Relaxed structures: Im-3m Li(100) on P4/mmm FePd(001)

5 cells of Li(100) on 8 of FePd(001), with [012] along [110]; the film is strained by −1.7% and −1.7% in the plane and +3.4% along its normal. The learned potential PET-MAD placed the film on the substrate, for up to three pairs of terminations. DFT then relaxed up to 6 Å on each side of the interface, with the rest of the substrate held and the rest of the film rigid, and the same atoms of each slab alone.

The interface (Fe32Li35Pd32), relaxed in r2SCAN+rVV10:
99
Lattice="5.3998 5.3998 0 -5.3998 5.3998 0 0 0 38.4" pbc="T T F"
Pd -1.35 1.35 6.658
Pd 1.35 1.35 6.658
Pd -4.05 4.05 6.658
Pd -1.35 4.05 6.658
Pd 1.35 4.05 6.658
Pd 4.05 4.05 6.658
Pd -1.35 6.75 6.658
Pd 1.35 6.75 6.658
Fe 0 0 8.519
Fe -2.7 2.7 8.519
Fe 0 2.7 8.519
Fe 2.7 2.7 8.519
Fe -2.7 5.4 8.519
Fe 0 5.4 8.519
Fe 2.7 5.4 8.519
Fe 0 8.1 8.519
Pd -1.35 1.35 10.38
Pd 1.35 1.35 10.38
Pd -4.05 4.05 10.38
Pd -1.35 4.05 10.38
Pd 1.35 4.05 10.38
Pd 4.05 4.05 10.38
Pd -1.35 6.75 10.38
Pd 1.35 6.75 10.38
Fe 0 0 12.24
Fe -2.7 2.7 12.24
Fe 0 2.7 12.24
Fe 2.7 2.7 12.24
Fe -2.7 5.4 12.24
Fe 0 5.4 12.24
Fe 2.7 5.4 12.24
Fe 0 8.1 12.24
Pd -1.35 1.35 14.101
Pd 1.35 1.35 14.101
Pd -4.05 4.05 14.101
Pd -1.35 4.05 14.101
Pd 1.35 4.05 14.101
Pd 4.05 4.05 14.101
Pd -1.35 6.75 14.101
Pd 1.35 6.75 14.101
Fe -2.697 2.721 15.966
Fe 0.008 2.713 15.978
Fe 2.699 2.709 15.969
Fe -2.699 5.39 15.969
Fe -0.006 5.388 15.978
Fe 2.697 5.38 15.965
Fe -0.005 8.115 15.976
Fe 0.006 10.784 15.976
Pd -1.358 6.749 17.832
Pd 1.361 6.749 17.805
Pd -4.041 6.752 17.833
Pd 4.04 6.751 17.802
Pd -4.04 4.05 17.871
Pd -1.351 4.051 17.876
Pd 1.352 4.05 17.877
Pd 4.04 4.051 17.869
Fe -0.019 0.079 19.634
Fe 0.015 8.023 19.631
Fe -0.036 2.619 19.663
Fe 2.672 2.691 19.728
Fe -2.668 5.412 19.728
Fe 0.035 5.482 19.666
Fe 2.673 5.467 19.74
Fe 2.734 8.034 19.739
Li 1.324 1.36 21.608
Li 4.077 4.087 21.639
Li -1.323 6.743 21.606
Li 1.327 9.416 21.641
Li -1.314 4.042 21.793
Li 1.318 4.062 21.796
Li 4.068 6.706 21.877
Li 1.336 6.798 21.874
Li -3.064 5.444 23.837
Li -2.321 8.056 23.836
Li 0.375 2.154 24.419
Li -0.359 5.956 24.417
Li -2.455 2.819 24.535
Li 2.467 5.286 24.53
Li 0.004 9.456 24.611
Li 0.004 4.058 26.571
Li -3.236 5.138 26.571
Li 4.324 6.218 26.571
Li 1.084 7.298 26.571
Li -2.156 8.378 26.571
Li 1.084 1.9 28.311
Li -2.156 2.98 28.311
Li 2.164 5.14 28.311
Li -1.076 6.22 28.311
Li 0.004 9.46 28.311
Li 0.006 4.064 30.061
Li -3.234 5.144 30.061
Li 4.325 6.223 30.061
Li 1.085 7.303 30.061
Li -2.155 8.383 30.061
Li 1.085 1.903 31.966
Li -2.155 2.983 31.966
Li 2.165 5.143 31.966
Li -1.075 6.223 31.966
Li 0.005 9.463 31.966

The strained slab of Im-3m Li(100) alone (Li35), relaxed in r2SCAN+rVV10:
35
Lattice="5.3998 5.3998 0 -5.3998 5.3998 0 0 0 24" pbc="T T F"
Li 1.112 1.902 6.383
Li -2.128 2.982 6.383
Li 2.192 5.142 6.383
Li -1.048 6.222 6.383
Li 0.032 9.462 6.383
Li 0.032 4.061 8.413
Li -3.208 5.141 8.413
Li 4.352 6.221 8.413
Li 1.112 7.301 8.413
Li -2.128 8.381 8.413
Li 1.111 1.9 10.293
Li -2.128 2.98 10.293
Li 2.191 5.14 10.293
Li -1.048 6.22 10.293
Li 0.031 9.46 10.293
Li 0.031 4.059 12
Li -3.209 5.139 12
Li 4.351 6.219 12
Li 1.111 7.299 12
Li -2.129 8.379 12
Li 1.111 1.901 13.74
Li -2.129 2.981 13.74
Li 2.191 5.141 13.74
Li -1.049 6.221 13.74
Li 0.031 9.461 13.74
Li 0.033 4.065 15.49
Li -3.207 5.145 15.49
Li 4.352 6.225 15.49
Li 1.112 7.305 15.49
Li -2.127 8.385 15.49
Li 1.112 1.905 17.395
Li -2.128 2.984 17.395
Li 2.192 5.144 17.395
Li -1.048 6.224 17.395
Li 0.032 9.464 17.395

The interface (Fe32Li35Pd32), relaxed in r2SCAN+rVV10:
99
Lattice="5.3998 5.3998 0 -5.3998 5.3998 0 0 0 38.4" pbc="T T F"
Fe 0 0 6.699
Fe -2.7 2.7 6.699
Fe 0 2.7 6.699
Fe 2.7 2.7 6.699
Fe -2.7 5.4 6.699
Fe 0 5.4 6.699
Fe 2.7 5.4 6.699
Fe 0 8.1 6.699
Pd -1.35 1.35 8.56
Pd 1.35 1.35 8.56
Pd -4.05 4.05 8.56
Pd -1.35 4.05 8.56
Pd 1.35 4.05 8.56
Pd 4.05 4.05 8.56
Pd -1.35 6.75 8.56
Pd 1.35 6.75 8.56
Fe 0 0 10.421
Fe -2.7 2.7 10.421
Fe 0 2.7 10.421
Fe 2.7 2.7 10.421
Fe -2.7 5.4 10.421
Fe 0 5.4 10.421
Fe 2.7 5.4 10.421
Fe 0 8.1 10.421
Pd -1.35 1.35 12.282
Pd 1.35 1.35 12.282
Pd -4.05 4.05 12.282
Pd -1.35 4.05 12.282
Pd 1.35 4.05 12.282
Pd 4.05 4.05 12.282
Pd -1.35 6.75 12.282
Pd 1.35 6.75 12.282
Fe 0 0 14.142
Fe -2.7 2.7 14.142
Fe 0 2.7 14.142
Fe 2.7 2.7 14.142
Fe -2.7 5.4 14.142
Fe 0 5.4 14.142
Fe 2.7 5.4 14.142
Fe 0 8.1 14.142
Pd -1.351 1.35 16.013
Pd 1.351 1.35 16.002
Pd -4.05 4.05 16.007
Pd 4.05 4.05 16.015
Pd -1.349 4.05 16.018
Pd 1.35 4.05 16.006
Pd -1.349 6.75 16.01
Pd 1.35 6.75 16.001
Fe 0.015 2.694 17.855
Fe 2.695 2.696 17.854
Fe -5.391 5.403 17.853
Fe -2.709 5.407 17.854
Fe 0.013 5.409 17.857
Fe 2.688 5.401 17.857
Fe 0.006 8.094 17.854
Fe 2.685 8.096 17.856
Pd -1.356 4.052 19.645
Pd -1.343 1.348 19.653
Pd 1.353 4.038 19.672
Pd -4.056 4.06 19.681
Pd -4.044 6.741 19.688
Pd -1.359 6.754 19.671
Pd 1.348 6.763 19.681
Pd -1.34 9.446 19.665
Li -2.678 2.732 21.435
Li -0.028 2.67 21.438
Li -0.012 5.402 21.377
Li 2.72 5.388 21.381
Li -2.689 8.088 21.53
Li -0.021 8.113 21.537
Li -0.004 0.045 21.571
Li -2.691 5.355 21.564
Li 0.991 4.11 23.638
Li 1.711 6.7 23.63
Li 3.729 4.546 24.135
Li -1.023 6.248 24.114
Li -3.834 6.863 24.264
Li 1.174 9.35 24.265
Li -1.331 2.681 24.382
Li -0.233 0.529 26.329
Li 0.847 3.769 26.329
Li -2.393 4.849 26.329
Li 1.927 7.009 26.329
Li -1.313 8.089 26.329
Li -1.314 2.691 28.07
Li 3.006 4.851 28.07
Li -0.234 5.931 28.07
Li -3.474 7.011 28.07
Li 0.846 9.171 28.07
Li -0.232 0.535 29.82
Li 0.848 3.775 29.82
Li -2.392 4.855 29.82
Li 1.928 7.015 29.82
Li -1.312 8.095 29.82
Li -1.312 2.694 31.724
Li 3.007 4.854 31.724
Li -0.232 5.934 31.724
Li -3.472 7.014 31.724
Li 0.848 9.174 31.724
